Relaxed structures from a DFT study of the aqueous equilibrium [Ga(H2O)6]³⁺ + C6H4NO2⁻ ⇌ [Ga(C6H4NO2)(H2O)4]²⁺ + 2 H2O; ligand, in any protonation state: picolinate

They can include metastable forms and fragments. Learned potentials proposed many of the starting structures.

A dissolved species (6 C, 1 Ga, 12 H, 1 N and 6 O atoms, charge +2, singlet), relaxed in B3LYP-D4 in a continuum of water:
26
pbc="F F F"
Ga 1.129 -0.48 -0.025
N -0.69 0.401 -0.049
C -0.976 1.707 -0.139
C -2.297 2.151 -0.138
C -3.327 1.214 -0.041
C -3.013 -0.146 0.051
C -1.675 -0.517 0.044
C -1.208 -1.955 0.14
O 0.081 -2.108 0.122
O -2.016 -2.874 0.228
H -0.131 2.393 -0.212
H -2.506 3.219 -0.213
H -4.37 1.538 -0.038
H -3.787 -0.91 0.128
O 2.197 1.217 -0.152
O 1.274 -0.217 2.001
O 2.806 -1.582 -0.035
O 1.166 -0.551 -2.059
H 3.622 -1.143 0.263
H 2.826 1.298 -0.891
H 2.062 -0.603 2.422
H 1.984 -0.883 -2.47
H 0.929 0.265 -2.534
H 2.649 1.536 0.649
H 0.51 -0.532 2.517
H 2.758 -2.437 0.431

A dissolved species (6 C, 1 Ga, 14 H, 1 N and 7 O atoms, charge +2, singlet), relaxed in B3LYP-D4 in a continuum of water:
29
pbc="F F F"
Ga 1.803 1.4 0.649
N -2.091 -0.848 -0.087
C -3.349 -1.31 -0.078
C -3.687 -2.379 -0.902
C -2.704 -2.942 -1.717
C -1.4 -2.43 -1.698
C -1.111 -1.365 -0.86
C 0.251 -0.728 -0.749
O 1.179 -1.166 -1.439
O 0.301 0.242 0.086
H -4.051 -0.81 0.589
H -4.71 -2.757 -0.896
H -2.948 -3.782 -2.371
H -0.611 -2.848 -2.322
O 1.239 2.614 -0.927
O 3.153 2.523 1.231
O 0.349 2.225 1.874
O 2.16 -0.053 2.082
O 3.062 0.466 -0.64
H -1.836 -0.059 0.519
H 0.283 2.679 -1.097
H 1.568 3.527 -0.856
H 2.901 3.027 2.018
H 0.407 3.19 1.987
H -0.567 2.037 1.607
H 2.656 0.269 2.855
H 1.377 -0.514 2.43
H 2.542 -0.271 -1.073
H 3.836 0.062 -0.213

A dissolved species (6 C, 1 Ga, 12 H, 1 N and 6 O atoms, charge +2, singlet), relaxed in B3LYP-D4 in a continuum of water:
26
pbc="F F F"
Ga 1.108 -0.522 -0.023
N -0.708 0.364 -0.053
C -0.989 1.672 -0.126
C -2.309 2.121 -0.116
C -3.341 1.186 -0.026
C -3.031 -0.177 0.047
C -1.695 -0.552 0.031
C -1.232 -1.993 0.108
O 0.055 -2.15 0.089
O -2.044 -2.91 0.182
H -0.142 2.356 -0.193
H -2.514 3.19 -0.176
H -4.383 1.512 -0.014
H -3.807 -0.939 0.117
O 2.19 1.173 -0.134
O 1.197 -0.338 2.013
O 2.772 -1.639 -0.004
O 1.165 -0.583 -2.058
H 3.589 -1.208 0.303
H 2.767 1.282 -0.91
H 0.979 0.534 2.389
H 1.983 -0.923 -2.462
H 0.943 0.239 -2.531
H 2.712 1.418 0.65
H 2.026 -0.62 2.438
H 2.711 -2.495 0.458

A dissolved species (6 C, 1 Ga, 12 H, 1 N and 6 O atoms, charge +2, singlet), relaxed in B3LYP-D4 in a continuum of water:
26
pbc="F F F"
Ga -0.635 -0.691 -0.781
N 0.38 0.446 0.543
C -0.065 1.503 1.237
C 0.775 2.183 2.118
C 2.092 1.748 2.271
C 2.541 0.642 1.54
C 1.651 0.013 0.68
C 2.017 -1.19 -0.165
O 1.056 -1.64 -0.91
O 3.145 -1.671 -0.119
H -1.103 1.796 1.077
H 0.391 3.041 2.672
H 2.768 2.264 2.955
H 3.561 0.27 1.631
O -1.418 -1.992 -2.094
O -1.312 -1.912 0.702
O -0.159 0.566 -2.317
O -2.383 0.298 -0.627
H -2.194 -1.694 -2.6
H -0.795 -2.385 -2.732
H -1.673 -1.488 1.501
H -1.948 -2.603 0.444
H -0.277 1.52 -2.16
H -0.577 0.374 -3.176
H -2.69 0.797 -1.405
H -3.149 -0.196 -0.282

A dissolved species with 12 outer waters (6 C, 1 Ga, 36 H, 1 N and 18 O atoms, charge +2, singlet), relaxed in B3LYP-D4 in a continuum of water:
62
pbc="F F F"
Ga -0.928 0.212 -0.134
N -2.388 1.652 -0.306
C -2.227 2.944 -0.609
C -3.321 3.806 -0.693
C -4.599 3.302 -0.453
C -4.754 1.949 -0.137
C -3.617 1.152 -0.074
C -3.659 -0.323 0.252
O -2.501 -0.908 0.257
O -4.723 -0.891 0.487
H -1.206 3.284 -0.786
H -3.161 4.856 -0.944
H -5.472 3.956 -0.512
H -5.733 1.513 0.058
O 0.563 1.492 -0.493
O -0.677 0.672 1.812
O 0.298 -1.363 -0.016
O -1.092 -0.137 -2.136
H 1.281 -1.181 -0.142
H 0.933 1.429 -1.424
H 0.274 0.874 2.002
H -1.07 -1.108 -2.332
H -0.325 0.266 -2.633
H 1.289 1.399 0.17
H -0.971 -0.036 2.465
H 0.196 -1.978 0.761
O 1.102 1.075 -3.014
H 1.886 0.483 -3.154
H 1.128 1.789 -3.696
O 2.165 -1.453 3.019
H 2.284 -1.45 3.982
H 1.279 -1.826 2.874
O -0.786 -2.848 -2.154
H -0.269 -3.3 -2.838
H -0.146 -2.597 -1.457
O -1.476 -1.225 3.448
H -1.046 -2.018 3.052
H -1.119 -1.158 4.346
O -2.279 -3.664 0.218
H -2.504 -2.707 0.27
H -1.852 -3.731 -0.658
O 2.027 1.026 1.757
H 2.49 1.736 2.264
H 2.192 0.179 2.233
O 3.309 3.001 3.162
H 2.701 3.678 3.501
H 3.949 3.497 2.627
O 3.236 -0.591 -3.057
H 3.078 -1.439 -3.498
H 3.178 -0.784 -2.091
O -0.25 -3.143 1.909
H -0.988 -3.501 1.341
H 0.32 -3.897 2.124
O 3.934 -2.747 1.336
H 3.335 -2.416 2.045
H 3.658 -3.663 1.176
O 2.864 -0.921 -0.357
H 3.324 -1.627 0.168
H 2.986 -0.106 0.163
O 1.051 3.09 -4.857
H 1.84 3.655 -4.851
H 0.99 2.77 -5.771
